Relaxed point defects in CsRb2Ag3Sb2 (R-3m)

Each is one defect in a periodic cell, named by the atoms that it adds and removes. Nearby atoms may have rearranged, and its site needn't be the most stable one. Unless it was free, the lattice is the bulk crystal's, which may come from another functional.

Sb in place of one Rb atom (Ag18Cs6Rb11Sb13, charge +4), relaxed in r2SCAN+rVV10:
48
Lattice="-3.1856 -9.1962 7.6506 -9.5569 1.8392 7.6506 -9.5569 -1.8392 -7.6506" pbc="T T T"
Cs -9.554 -1.871 -7.521
Ag -9.52 -3.977 -3.584
Sb -9.592 -1.884 -1.888
Rb -12.749 -3.83 -1.835
Rb -6.401 -3.642 -1.794
Sb -15.855 -1.794 -1.755
Cs -9.528 -5.7 -0.046
Sb -9.607 -1.877 1.161
Rb -12.762 -7.246 1.805
Sb -18.999 -3.6 1.8
Sb -12.161 -3.346 1.771
Sb -7.054 -3.303 1.793
Sb -15.888 -9.184 1.905
Sb -9.576 -9.164 1.892
Rb -15.771 -1.839 1.931
Rb -3.254 -1.867 1.951
Ag -15.916 -7.292 3.817
Ag -8.152 -4.671 3.849
Ag -17.433 -4.606 3.764
Ag -11.372 0.788 3.785
Ag -7.812 0.815 3.826
Ag -17.51 -10.083 3.867
Ag -7.993 -10.081 3.884
Ag -9.569 -7.341 3.881
Ag -11.069 -4.651 3.858
Ag -5.379 -4.333 3.941
Ag -12.737 -1.754 3.866
Ag -6.395 -1.703 3.865
Ag -10.969 -9.994 4.048
Ag -14.573 -9.966 4.106
Ag -13.854 -4.327 4.052
Sb -3.4 -5.686 5.157
Rb -9.553 -1.786 5.538
Sb -15.726 -5.38 5.684
Rb -12.734 -7.414 5.844
Rb -19.116 -7.237 5.798
Rb -6.444 -7.409 5.927
Sb -9.613 -5.543 5.917
Sb -12.814 -0.012 5.896
Cs -16.071 -9.056 7.589
Cs -9.428 -9.12 7.619
Cs -6.508 -3.687 7.632
Cs -12.62 -3.575 7.656
Sb -12.758 -8.163 9.436
Rb -15.796 -5.444 9.547
Rb -9.658 -5.59 9.586
Ag -11.073 -2.741 11.317
Ag -12.813 -6.239 11.6

Sb in place of one Rb atom (Ag18Cs6Rb11Sb13, charge -2), relaxed in r2SCAN+rVV10:
48
Lattice="-3.1856 -9.1962 7.6506 -9.5569 1.8392 7.6506 -9.5569 -1.8392 -7.6506" pbc="T T T"
Ag -9.53 -3.642 -3.941
Ag -4.819 -0.93 -3.836
Sb -9.547 -1.819 -1.95
Rb -12.681 -3.631 -1.866
Sb -15.88 -1.816 -1.861
Rb -6.396 -3.66 -1.804
Sb -12.627 -7.295 -1.733
Cs -12.577 -0.053 0.081
Cs -9.508 -5.292 0.151
Cs -6.729 -0.221 0.281
Sb -9.516 -9.198 1.764
Sb -12.856 -3.75 1.754
Rb -15.943 -1.821 1.826
Rb -3.157 -1.811 1.791
Rb -12.712 -7.39 1.89
Sb -6.232 -3.749 1.91
Sb -10.36 -2.22 2.197
Ag -11.108 0.491 3.631
Ag -14.306 -10.102 3.712
Ag -11.17 -10.137 3.687
Ag -8.194 -4.393 3.689
Ag -17.482 -10.088 3.806
Ag -9.562 -7.411 3.807
Ag -15.911 -7.337 3.805
Ag -17.495 -4.615 3.809
Ag -4.576 -4.615 3.817
Ag -11.085 -4.519 3.785
Ag -12.725 -1.863 3.818
Ag -6.348 -1.874 3.847
Ag -20.633 -4.577 3.855
Ag -14.156 -4.48 4.008
Rb -6.356 -7.37 5.699
Rb -19.033 -7.334 5.802
Sb -9.562 -5.591 5.784
Sb -15.899 -5.504 5.81
Rb -9.544 -1.828 5.756
Sb -12.811 0.016 5.806
Rb -12.724 -7.362 5.854
Cs -6.369 -3.697 7.532
Cs -12.715 -3.665 7.665
Sb -6.392 -7.319 9.427
Rb -9.553 -5.536 9.426
Sb -9.525 -1.883 9.446
Rb -15.926 -5.531 9.525
Sb -12.745 -7.235 9.574
Ag -11.158 -8.238 11.503
Ag -12.642 -5.348 11.465
Cs -12.742 -7.349 15.195

Sb in place of one Rb atom (Ag18Cs6Rb11Sb13, charge -4), relaxed in r2SCAN+rVV10:
48
Lattice="-3.1856 -9.1962 7.6506 -9.5569 1.8392 7.6506 -9.5569 -1.8392 -7.6506" pbc="T T T"
Ag -9.557 -3.623 -3.908
Ag -7.994 -0.947 -3.933
Ag -11.094 -6.433 -3.729
Rb -6.314 -3.706 -1.891
Rb -12.798 -3.643 -1.873
Sb -15.92 -1.822 -1.898
Sb -9.564 -1.804 -1.916
Sb -12.644 -7.308 -1.665
Cs -9.558 -5.081 0.266
Cs -12.369 -0.201 0.274
Cs -6.733 -0.214 0.273
Sb -9.537 -9.202 1.804
Rb -15.942 -1.826 1.764
Rb -3.173 -1.814 1.775
Rb -12.717 -7.385 1.899
Sb -13.018 -3.839 1.859
Sb -6.097 -3.829 1.855
Sb -9.562 -1.874 2.577
Ag -14.303 -10.121 3.701
Ag -14.608 -4.75 3.742
Ag -10.971 -4.363 3.673
Ag -8.127 -4.364 3.674
Ag -12.449 -1.83 3.677
Ag -6.687 -1.802 3.652
Ag -11.017 0.627 3.665
Ag -8.1 0.666 3.668
Ag -17.502 -10.111 3.808
Ag -15.965 -7.397 3.836
Ag -9.567 -7.353 3.796
Ag -4.521 -4.661 3.799
Ag -14.343 0.891 3.805
Ag -17.57 -4.657 3.885
Rb -6.379 -7.363 5.689
Rb -19.105 -7.42 5.836
Rb -12.725 -7.27 5.772
Sb -9.548 -5.556 5.783
Sb -12.758 0.02 5.778
Sb -16.014 -5.598 5.901
Rb -9.568 -1.843 5.996
Cs -12.73 -3.677 7.532
Cs -6.383 -3.713 7.462
Sb -6.396 -7.345 9.423
Sb -12.751 -7.057 9.496
Rb -15.964 -5.533 9.537
Rb -9.544 -5.546 9.459
Sb -9.554 -1.881 9.521
Ag -12.661 -5.303 11.466
Cs -12.744 -7.337 15.135

Sb in place of one Rb atom (Ag18Cs6Rb11Sb13, charge +3, atomic moments summing to 0.5 μB), relaxed in r2SCAN+rVV10:
48
Lattice="-3.1856 -9.1962 7.6506 -9.5569 1.8392 7.6506 -9.5569 -1.8392 -7.6506" pbc="T T T"
Cs -9.56 -1.878 -7.544
Ag -9.535 -3.873 -3.663
Sb -9.582 -1.867 -1.852
Rb -12.744 -3.791 -1.832
Rb -6.406 -3.64 -1.799
Sb -15.854 -1.793 -1.755
Cs -9.538 -5.672 -0.074
Sb -9.598 -1.865 1.205
Rb -12.758 -7.264 1.777
Sb -12.222 -3.396 1.783
Sb -6.984 -3.362 1.807
Sb -9.566 -9.169 1.879
Rb -15.783 -1.857 1.929
Rb -3.285 -1.884 1.943
Ag -15.92 -7.312 3.808
Ag -17.477 -4.591 3.768
Ag -11.315 0.793 3.828
Ag -17.497 -10.085 3.874
Ag -7.991 -10.084 3.881
Ag -9.569 -7.359 3.882
Ag -11.055 -4.659 3.857
Ag -8.138 -4.676 3.858
Ag -5.327 -4.343 3.946
Ag -12.73 -1.748 3.857
Ag -6.41 -1.712 3.868
Ag -7.853 0.824 3.856
Ag -14.503 -10.008 4.029
Ag -11.017 -10.024 3.992
Ag -13.876 -4.346 4.007
Sb -3.37 -5.643 5.273
Rb -9.548 -1.807 5.583
Sb -15.747 -5.385 5.665
Rb -12.742 -7.406 5.838
Rb -19.101 -7.253 5.802
Rb -6.437 -7.411 5.906
Sb -9.602 -5.565 5.925
Sb -12.818 -0.006 5.899
Cs -16.039 -9.084 7.591
Cs -9.45 -9.136 7.631
Cs -12.648 -3.599 7.643
Cs -6.492 -3.691 7.66
Sb -9.476 -1.762 9.439
Sb -12.761 -8.053 9.45
Sb -6.346 -7.357 9.537
Rb -15.805 -5.454 9.533
Rb -9.671 -5.59 9.589
Ag -11.071 -2.732 11.354
Ag -12.8 -6.15 11.608

Sb in place of one Rb atom (Ag18Cs6Rb11Sb13, charge +1, atomic moments summing to 0.5 μB), relaxed in r2SCAN+rVV10:
48
Lattice="-3.1856 -9.1962 7.6506 -9.5569 1.8392 7.6506 -9.5569 -1.8392 -7.6506" pbc="T T T"
Cs -9.554 -1.902 -7.575
Ag -9.561 -3.839 -3.718
Sb -9.593 -1.815 -1.919
Rb -12.733 -3.776 -1.821
Sb -15.882 -1.805 -1.769
Rb -6.432 -3.624 -1.747
Cs -9.47 -5.502 0.106
Cs -6.36 -0.058 0.09
Sb -9.887 -1.656 1.087
Rb -12.76 -7.295 1.764
Sb -12.415 -3.463 1.802
Sb -9.528 -9.146 1.854
Sb -6.541 -3.607 1.906
Rb -15.855 -1.848 1.914
Rb -3.234 -1.844 1.925
Ag -15.934 -7.289 3.795
Ag -11.061 -4.655 3.819
Ag -17.519 -4.587 3.799
Ag -11.31 0.807 3.828
Ag -7.867 0.798 3.808
Ag -17.527 -10.091 3.861
Ag -7.991 -10.088 3.877
Ag -14.51 -9.995 3.94
Ag -11.009 -10.008 3.937
Ag -9.564 -7.335 3.865
Ag -8.03 -4.683 3.87
Ag -4.964 -4.518 3.902
Ag -12.765 -1.751 3.854
Ag -6.336 -1.794 3.882
Ag -13.994 -4.392 3.951
Rb -9.554 -1.834 5.474
Sb -3.22 -5.698 5.583
Sb -15.8 -5.397 5.708
Rb -12.745 -7.357 5.83
Rb -19.049 -7.276 5.821
Rb -6.435 -7.385 5.867
Sb -9.601 -5.553 5.906
Sb -12.819 0.007 5.902
Cs -16.112 -9.042 7.551
Cs -6.473 -3.668 7.627
Cs -12.701 -3.588 7.645
Sb -12.807 -7.881 9.451
Sb -6.419 -7.319 9.499
Rb -15.778 -5.499 9.521
Sb -9.541 -1.828 9.453
Rb -9.717 -5.583 9.556
Ag -11.111 -2.779 11.43
Ag -12.762 -6.085 11.678

Sb in place of one Rb atom (Ag18Cs6Rb11Sb13, charge -1, atomic moments summing to 0.5 μB), relaxed in r2SCAN+rVV10:
48
Lattice="-3.1856 -9.1962 7.6506 -9.5569 1.8392 7.6506 -9.5569 -1.8392 -7.6506" pbc="T T T"
Ag -9.528 -3.655 -3.942
Ag -4.797 -0.923 -3.829
Sb -9.539 -1.819 -1.969
Rb -12.685 -3.665 -1.921
Sb -12.71 -7.344 -1.814
Rb -6.392 -3.655 -1.828
Sb -15.854 -1.809 -1.841
Cs -12.568 -0.041 0.004
Cs -9.503 -5.305 0.063
Cs -6.664 -0.182 0.196
Sb -12.735 -3.674 1.742
Sb -9.491 -9.175 1.774
Rb -12.696 -7.348 1.849
Rb -15.913 -1.833 1.839
Rb -3.198 -1.826 1.825
Sb -6.354 -3.697 1.885
Sb -10.26 -2.156 2.226
Ag -14.296 -10.097 3.696
Ag -11.146 -10.116 3.691
Ag -11.14 0.63 3.742
Ag -17.473 -10.082 3.811
Ag -9.547 -7.379 3.809
Ag -15.896 -7.327 3.774
Ag -17.493 -4.6 3.794
Ag -4.751 -4.607 3.842
Ag -11.076 -4.488 3.824
Ag -8.118 -4.488 3.773
Ag -6.373 -1.838 3.842
Ag -7.946 0.903 3.847
Ag -12.684 -1.861 3.854
Ag -14.115 -4.471 3.973
Rb -6.405 -7.396 5.746
Rb -12.718 -7.375 5.821
Rb -19.045 -7.312 5.794
Sb -9.586 -5.565 5.817
Sb -15.868 -5.488 5.764
Rb -9.51 -1.8 5.832
Sb -12.807 -0.01 5.836
Cs -6.383 -3.699 7.565
Cs -12.731 -3.676 7.699
Sb -6.39 -7.32 9.423
Sb -12.751 -7.369 9.547
Rb -9.58 -5.563 9.469
Rb -15.899 -5.519 9.489
Sb -9.552 -1.896 9.456
Ag -12.726 -5.501 11.491
Ag -11.142 -2.786 11.46
Cs -12.738 -7.354 15.258

Sb in place of one Rb atom (Ag18Cs6Rb11Sb13, charge -3, atomic moments summing to 0.4 μB), relaxed in r2SCAN+rVV10:
48
Lattice="-3.1856 -9.1962 7.6506 -9.5569 1.8392 7.6506 -9.5569 -1.8392 -7.6506" pbc="T T T"
Ag -9.55 -3.629 -3.932
Ag -11.063 -6.405 -3.746
Rb -12.757 -3.627 -1.89
Sb -15.923 -1.818 -1.898
Sb -9.572 -1.807 -1.947
Rb -6.363 -3.661 -1.841
Sb -12.619 -7.292 -1.693
Cs -9.527 -5.198 0.188
Cs -12.448 -0.136 0.2
Cs -6.818 -0.253 0.336
Sb -9.526 -9.213 1.775
Sb -12.895 -3.782 1.765
Rb -15.921 -1.841 1.788
Rb -3.169 -1.812 1.768
Rb -12.715 -7.373 1.895
Sb -6.161 -3.8 1.89
Sb -9.94 -2.077 2.437
Ag -11.009 0.459 3.644
Ag -14.32 -10.106 3.694
Ag -11.177 -10.137 3.696
Ag -8.24 -4.29 3.651
Ag -17.491 -10.089 3.803
Ag -9.568 -7.399 3.799
Ag -15.916 -7.326 3.792
Ag -17.48 -4.634 3.822
Ag -4.544 -4.634 3.817
Ag -11.095 -4.486 3.756
Ag -12.628 -1.901 3.776
Ag -6.523 -1.848 3.761
Ag -8.052 0.847 3.781
Ag -14.354 0.891 3.8
Ag -14.314 -4.572 3.874
Rb -6.366 -7.376 5.672
Rb -19.036 -7.36 5.813
Rb -12.713 -7.332 5.824
Sb -9.556 -5.585 5.773
Sb -15.918 -5.529 5.844
Sb -12.783 0.005 5.782
Rb -9.561 -1.845 5.921
Cs -6.377 -3.72 7.491
Cs -12.729 -3.677 7.602
Sb -6.406 -7.318 9.416
Rb -9.559 -5.539 9.434
Sb -12.769 -7.13 9.547
Rb -15.96 -5.525 9.525
Sb -9.527 -1.884 9.49
Ag -12.645 -5.305 11.47
Cs -12.74 -7.325 15.182

Sb in place of one Ag atom (Ag17Cs6Rb12Sb13, charge +2), relaxed in r2SCAN+rVV10:
48
Lattice="-3.1856 -9.1962 7.6506 -9.5569 1.8392 7.6506 -9.5569 -1.8392 -7.6506" pbc="T T T"
Ag -9.492 -3.716 -3.812
Ag -11.056 -0.967 -3.807
Ag -7.919 -0.933 -3.849
Rb -6.329 -3.735 -1.865
Sb -12.778 -7.235 -1.842
Sb -9.443 -1.858 -1.83
Rb -12.529 -3.549 -1.675
Cs -9.6 -5.548 -0.021
Cs -15.939 -5.552 0.063
Rb -2.941 -1.923 1.643
Sb -9.575 -9.23 1.769
Rb -12.759 -7.392 1.875
Sb -12.788 -3.733 1.882
Sb -6.578 -3.634 1.917
Rb -15.924 -1.862 1.886
Rb -9.676 -1.748 1.869
Ag -9.586 -7.424 3.794
Ag -14.379 -4.688 3.834
Ag -11.187 -4.655 3.836
Ag -8.203 -4.711 3.751
Ag -20.674 -4.575 3.824
Ag -12.781 -1.874 3.831
Sb -5.598 -1.745 3.757
Ag -14.358 0.904 3.773
Ag -17.553 -10.008 3.881
Ag -15.984 -7.46 3.93
Ag -17.487 -4.641 3.85
Ag -4.838 -4.557 3.872
Rb -12.783 -7.417 5.823
Rb -6.383 -7.368 5.837
Rb -19.175 -7.306 5.773
Sb -9.608 -5.611 5.824
Rb -9.617 -1.92 5.782
Sb -12.761 0.007 5.758
Sb -6.534 -0.018 5.797
Sb -15.942 -5.563 5.857
Cs -9.549 -9.187 7.565
Cs -3.205 -9.162 7.648
Cs -12.745 -3.713 7.572
Cs -15.943 -9.173 7.721
Sb -12.79 -7.257 9.501
Rb -15.996 -5.494 9.529
Rb -9.551 -5.538 9.464
Sb -9.486 -1.896 9.501
Sb -6.361 -7.445 9.56
Ag -12.802 -5.327 11.394
Ag -14.368 -8.232 11.464
Ag -11.288 -8.148 11.518

Sb in place of one Ag atom (Ag17Cs6Rb12Sb13, charge +1, atomic moments summing to 0.5 μB), relaxed in r2SCAN+rVV10:
48
Lattice="-3.1856 -9.1962 7.6506 -9.5569 1.8392 7.6506 -9.5569 -1.8392 -7.6506" pbc="T T T"
Ag -11.139 -6.418 -3.834
Ag -9.516 -3.717 -3.81
Ag -11.084 -0.955 -3.807
Ag -7.941 -0.935 -3.822
Sb -12.761 -7.299 -1.849
Rb -6.341 -3.689 -1.838
Sb -9.488 -1.868 -1.823
Rb -12.617 -3.608 -1.723
Cs -9.614 -5.546 -0.031
Cs -12.756 0.004 0.022
Cs -6.364 -0.021 0.02
Rb -2.941 -1.865 1.657
Sb -9.585 -9.249 1.795
Sb -15.897 -9.204 1.905
Rb -12.743 -7.365 1.859
Sb -6.606 -3.781 1.903
Sb -12.755 -3.704 1.867
Rb -15.93 -1.872 1.877
Rb -9.61 -1.772 1.876
Sb -5.685 -1.702 3.632
Ag -9.596 -7.456 3.839
Ag -8.186 -4.821 3.778
Ag -17.484 -4.612 3.846
Ag -14.349 -4.627 3.843
Ag -12.758 -1.853 3.822
Ag -14.357 0.897 3.793
Ag -17.519 -9.96 3.91
Ag -15.948 -7.375 3.898
Ag -11.198 -4.645 3.863
Ag -4.834 -4.563 3.859
Rb -12.8 -7.421 5.813
Rb -6.388 -7.357 5.838
Rb -19.14 -7.286 5.79
Rb -9.586 -1.928 5.773
Sb -12.745 0.008 5.77
Sb -6.527 0 5.781
Sb -9.64 -5.627 5.859
Sb -15.923 -5.504 5.856
Cs -3.195 -9.145 7.625
Cs -12.755 -3.708 7.627
Cs -6.362 -3.671 7.638
Sb -12.783 -7.293 9.475
Rb -15.989 -5.567 9.512
Rb -9.549 -5.53 9.496
Sb -9.498 -1.886 9.496
Ag -12.784 -5.388 11.407
Ag -14.355 -8.258 11.451
Ag -11.294 -8.123 11.535

Cs in place of one Sb atom (Ag18Cs7Rb12Sb11, charge +2), relaxed in r2SCAN+rVV10:
48
Lattice="-3.1856 -9.1962 7.6506 -9.5569 1.8392 7.6506 -9.5569 -1.8392 -7.6506" pbc="T T T"
Ag -10.911 -1.01 -4.079
Ag -8.178 -0.999 -4.08
Ag -9.542 -3.355 -4.041
Rb -12.782 -3.727 -2.032
Rb -6.348 -3.66 -2.024
Cs -9.568 -1.819 -0.59
Cs -9.535 -5.784 0.059
Rb -12.772 -7.317 1.67
Sb -12.622 -3.634 1.674
Sb -6.524 -3.606 1.67
Rb -15.892 -1.882 1.738
Rb -3.209 -1.904 1.734
Sb -9.567 -9.192 1.836
Sb -19.084 -3.637 1.974
Rb -9.572 -1.84 2.845
Ag -4.933 -4.551 3.702
Ag -14.215 -4.548 3.736
Ag -17.507 -10.104 3.824
Ag -9.547 -7.362 3.811
Ag -15.915 -7.3 3.79
Ag -11.191 -4.666 3.759
Ag -7.933 -4.668 3.756
Ag -17.448 -4.624 3.828
Ag -1.61 -4.607 3.826
Ag -12.818 -1.875 3.752
Ag -6.317 -1.855 3.753
Rb -12.712 -7.353 5.612
Sb -3.316 -5.595 5.609
Rb -19.111 -7.328 5.716
Sb -12.704 -0.023 5.717
Sb -6.411 -0.012 5.73
Rb -6.417 -7.389 5.795
Sb -15.804 -5.474 5.76
Sb -9.556 -5.488 5.754
Rb -9.561 -1.854 6.155
Cs -12.77 -3.709 7.635
Cs -6.354 -3.707 7.617
Cs -16.153 -9.04 7.734
Cs -9.33 -9.047 7.808
Sb -12.736 -7.511 9.309
Sb -6.355 -7.337 9.528
Rb -15.875 -5.485 9.475
Rb -9.591 -5.473 9.469
Ag -12.765 -5.664 11.346
Ag -17.523 -8.264 11.449
Ag -14.359 -8.206 11.389
Ag -11.132 -8.198 11.406
Cs -12.746 -7.325 15.172

Cs in place of one Sb atom (Ag18Cs7Rb12Sb11, charge -2), relaxed in r2SCAN+rVV10:
48
Lattice="-3.1856 -9.1962 7.6506 -9.5569 1.8392 7.6506 -9.5569 -1.8392 -7.6506" pbc="T T T"
Ag -11.049 -6.257 -3.828
Ag -5.026 -0.927 -3.834
Ag -9.556 -3.52 -3.694
Ag -11.037 -0.989 -3.673
Ag -8.041 -0.974 -3.645
Rb -12.778 -3.716 -1.917
Rb -6.297 -3.73 -1.92
Cs -9.543 -1.854 -0.657
Cs -9.589 -5.72 0.045
Cs -12.75 -11.017 0.071
Sb -9.543 -9.185 1.601
Sb -12.7 -3.64 1.676
Sb -6.447 -3.592 1.669
Rb -12.78 -7.453 1.766
Rb -16.031 -1.812 1.811
Rb -3.104 -1.789 1.808
Rb -9.601 -1.845 2.683
Ag -11.219 -4.713 3.691
Ag -14.335 -4.611 3.653
Ag -4.856 -4.547 3.691
Ag -12.86 -1.854 3.728
Ag -6.308 -1.832 3.747
Ag -17.268 -10.115 3.823
Ag -9.673 -7.506 3.757
Ag -7.859 -4.586 3.78
Ag -15.733 -7.622 3.866
Ag -17.644 -4.332 3.896
Rb -19.103 -7.325 5.601
Sb -15.929 -5.538 5.624
Sb -9.542 -5.512 5.644
Sb -3.211 -5.533 5.6
Rb -12.729 -7.284 5.722
Rb -6.372 -7.348 5.666
Sb -12.743 0.017 5.665
Sb -6.337 0.033 5.69
Rb -9.519 -1.838 5.966
Cs -9.356 -9.061 7.649
Cs -16.123 -9.101 7.696
Cs -12.706 -3.679 7.66
Cs -6.413 -3.717 7.7
Sb -6.413 -7.327 9.246
Sb -12.727 -7.457 9.329
Sb -9.562 -1.888 9.324
Rb -15.943 -5.518 9.388
Rb -9.511 -5.488 9.468
Ag -11.16 -8.222 11.432
Ag -12.779 -5.611 11.354
Ag -14.277 -8.19 11.456

Cs in place of one Sb atom (Ag18Cs7Rb12Sb11, charge +1, atomic moments summing to 0.4 μB), relaxed in r2SCAN+rVV10:
48
Lattice="-3.1856 -9.1962 7.6506 -9.5569 1.8392 7.6506 -9.5569 -1.8392 -7.6506" pbc="T T T"
Ag -9.55 -3.178 -4.001
Ag -8.031 -0.944 -3.908
Rb -12.776 -3.743 -2.021
Rb -6.343 -3.738 -1.997
Cs -9.612 -1.795 -0.617
Cs -9.534 -5.767 0.007
Rb -12.774 -7.369 1.709
Sb -12.652 -3.654 1.669
Sb -6.492 -3.613 1.687
Sb -9.558 -9.139 1.766
Rb -15.919 -1.83 1.77
Rb -3.189 -1.847 1.757
Sb -19.092 -3.565 2.087
Rb -9.572 -1.861 2.826
Ag -14.262 -10.104 3.695
Ag -14.243 -4.607 3.707
Ag -4.897 -4.566 3.703
Ag -12.823 -1.884 3.739
Ag -6.302 -1.831 3.748
Ag -17.451 -10.096 3.78
Ag -8.048 -10.118 3.799
Ag -15.865 -7.428 3.79
Ag -9.571 -7.342 3.782
Ag -17.367 -4.684 3.782
Ag -11.217 -4.668 3.752
Ag -7.915 -4.659 3.764
Ag -1.704 -4.656 3.779
Rb -12.67 -7.41 5.641
Rb -6.45 -7.404 5.725
Rb -19.102 -7.325 5.681
Sb -3.332 -5.62 5.65
Sb -9.566 -5.458 5.74
Sb -12.727 -0.034 5.701
Sb -6.364 0.011 5.723
Sb -15.776 -5.572 5.751
Rb -9.528 -1.808 6.198
Cs -3.193 -9.132 7.593
Cs -12.763 -3.704 7.623
Cs -6.349 -3.712 7.635
Cs -16.144 -9.071 7.739
Cs -9.365 -9.082 7.72
Sb -12.725 -7.507 9.328
Sb -6.407 -7.312 9.37
Rb -9.584 -5.453 9.444
Rb -15.873 -5.507 9.452
Ag -14.35 -8.222 11.403
Ag -11.106 -8.213 11.4
Ag -12.763 -5.659 11.356

Cs in place of one Sb atom (Ag18Cs7Rb12Sb11, charge -1, atomic moments summing to 0.4 μB), relaxed in r2SCAN+rVV10:
48
Lattice="-3.1856 -9.1962 7.6506 -9.5569 1.8392 7.6506 -9.5569 -1.8392 -7.6506" pbc="T T T"
Ag -11.087 -6.328 -3.819
Ag -9.466 -3.453 -3.839
Ag -8.034 -1.06 -3.789
Ag -11.075 -0.962 -3.753
Ag -4.979 -0.932 -3.822
Rb -12.757 -3.7 -1.973
Rb -6.274 -3.734 -1.913
Cs -9.566 -1.835 -0.684
Cs -12.763 -10.997 0.034
Cs -9.571 -5.737 0.048
Sb -9.591 -9.185 1.699
Sb -12.678 -3.651 1.668
Sb -6.466 -3.613 1.69
Rb -12.795 -7.422 1.757
Rb -15.977 -1.84 1.784
Rb -3.157 -1.794 1.781
Rb -9.589 -1.835 2.694
Ag -11.216 -4.687 3.722
Ag -14.289 -4.6 3.684
Ag -4.871 -4.559 3.708
Ag -12.839 -1.873 3.732
Ag -6.308 -1.832 3.748
Ag -17.322 -10.101 3.802
Ag -15.79 -7.587 3.848
Ag -9.633 -7.451 3.785
Ag -7.885 -4.608 3.794
Ag -17.612 -4.389 3.893
Sb -15.902 -5.542 5.643
Sb -3.233 -5.543 5.628
Rb -6.385 -7.364 5.676
Rb -19.104 -7.333 5.65
Rb -12.726 -7.342 5.679
Sb -9.56 -5.499 5.694
Sb -12.719 0.002 5.668
Sb -6.343 0.031 5.692
Rb -9.512 -1.832 6.017
Cs -12.734 -3.695 7.645
Cs -16.138 -9.089 7.715
Cs -9.362 -9.062 7.684
Cs -6.393 -3.721 7.689
Sb -12.726 -7.447 9.323
Sb -6.419 -7.324 9.258
Rb -15.939 -5.532 9.412
Sb -9.589 -1.813 9.43
Rb -9.517 -5.46 9.47
Ag -14.27 -8.188 11.448
Ag -11.145 -8.201 11.419
Ag -12.772 -5.606 11.356

Cs in place of one Sb atom (Ag18Cs7Rb12Sb11, charge +3, atomic moments summing to 0.5 μB), relaxed in r2SCAN+rVV10:
48
Lattice="-3.1856 -9.1962 7.6506 -9.5569 1.8392 7.6506 -9.5569 -1.8392 -7.6506" pbc="T T T"
Ag -8.266 -1.091 -4.187
Ag -11 -1.058 -4.096
Ag -9.656 -3.431 -4.022
Ag -10.936 -6.257 -3.701
Rb -12.846 -3.744 -1.97
Rb -6.359 -3.688 -2.031
Cs -9.596 -1.777 -0.668
Cs -9.522 -5.764 0.098
Rb -12.783 -7.292 1.594
Sb -12.63 -3.652 1.706
Sb -6.535 -3.597 1.664
Rb -3.205 -1.935 1.746
Rb -15.827 -1.833 1.727
Sb -9.609 -9.16 1.892
Sb -18.971 -3.638 1.916
Rb -9.59 -1.885 2.771
Ag -14.238 -4.577 3.737
Ag -4.97 -4.521 3.709
Ag -17.439 -10.094 3.845
Ag -15.909 -7.305 3.785
Ag -9.54 -7.29 3.829
Ag -17.404 -4.688 3.805
Ag -11.191 -4.675 3.788
Ag -7.901 -4.626 3.81
Ag -12.812 -1.888 3.782
Ag -6.35 -1.857 3.763
Ag -8.029 -10.072 3.862
Sb -3.227 -5.576 5.468
Rb -12.678 -7.354 5.575
Sb -12.731 -0.014 5.725
Sb -6.397 0.016 5.707
Rb -6.369 -7.356 5.775
Rb -19.098 -7.342 5.756
Sb -15.804 -5.505 5.783
Sb -9.538 -5.443 5.798
Rb -9.566 -1.801 6.088
Cs -12.777 -3.719 7.641
Cs -6.363 -3.69 7.616
Cs -9.323 -9.063 7.798
Cs -16.175 -9.026 7.795
Sb -12.755 -7.56 9.281
Sb -6.364 -7.311 9.495
Rb -15.874 -5.485 9.508
Rb -9.634 -5.487 9.517
Ag -14.353 -8.243 11.403
Ag -11.17 -8.24 11.399
Ag -12.766 -5.765 11.351
Cs -12.75 -7.32 15.145

Rb in place of one Sb atom (Ag18Cs6Rb13Sb11, charge +2), relaxed in r2SCAN+rVV10:
48
Lattice="-3.1856 -9.1962 7.6506 -9.5569 1.8392 7.6506 -9.5569 -1.8392 -7.6506" pbc="T T T"
Ag -9.543 -3.357 -3.987
Ag -10.919 -1.007 -4.014
Ag -8.178 -0.993 -4.014
Rb -12.789 -3.733 -2.021
Rb -6.335 -3.668 -2.013
Rb -9.552 -1.806 -0.638
Cs -9.541 -5.777 0.064
Rb -12.77 -7.32 1.682
Sb -12.625 -3.644 1.684
Sb -6.524 -3.613 1.671
Rb -15.89 -1.881 1.748
Rb -3.214 -1.903 1.743
Sb -15.893 -9.194 1.898
Sb -9.591 -9.208 1.859
Sb -19.092 -3.609 1.98
Rb -9.575 -1.844 2.735
Ag -14.223 -4.554 3.744
Ag -4.931 -4.561 3.704
Ag -17.509 -10.106 3.835
Ag -7.967 -10.105 3.81
Ag -9.551 -7.372 3.83
Ag -15.915 -7.306 3.8
Ag -11.187 -4.656 3.773
Ag -7.934 -4.659 3.765
Ag -17.453 -4.622 3.825
Ag -1.616 -4.609 3.822
Ag -12.804 -1.884 3.765
Ag -6.335 -1.865 3.761
Rb -12.714 -7.337 5.627
Sb -3.314 -5.599 5.614
Rb -19.115 -7.335 5.731
Sb -12.698 -0.021 5.719
Sb -6.416 -0.016 5.733
Rb -6.414 -7.392 5.808
Sb -15.819 -5.476 5.765
Sb -9.55 -5.49 5.763
Rb -9.559 -1.855 6.113
Cs -12.769 -3.708 7.641
Cs -6.355 -3.703 7.622
Cs -16.144 -9.053 7.737
Cs -9.339 -9.053 7.81
Sb -12.733 -7.51 9.305
Rb -15.886 -5.5 9.486
Rb -9.581 -5.468 9.481
Ag -12.765 -5.663 11.345
Ag -14.343 -8.214 11.395
Ag -11.143 -8.209 11.408
Cs -12.746 -7.336 15.183
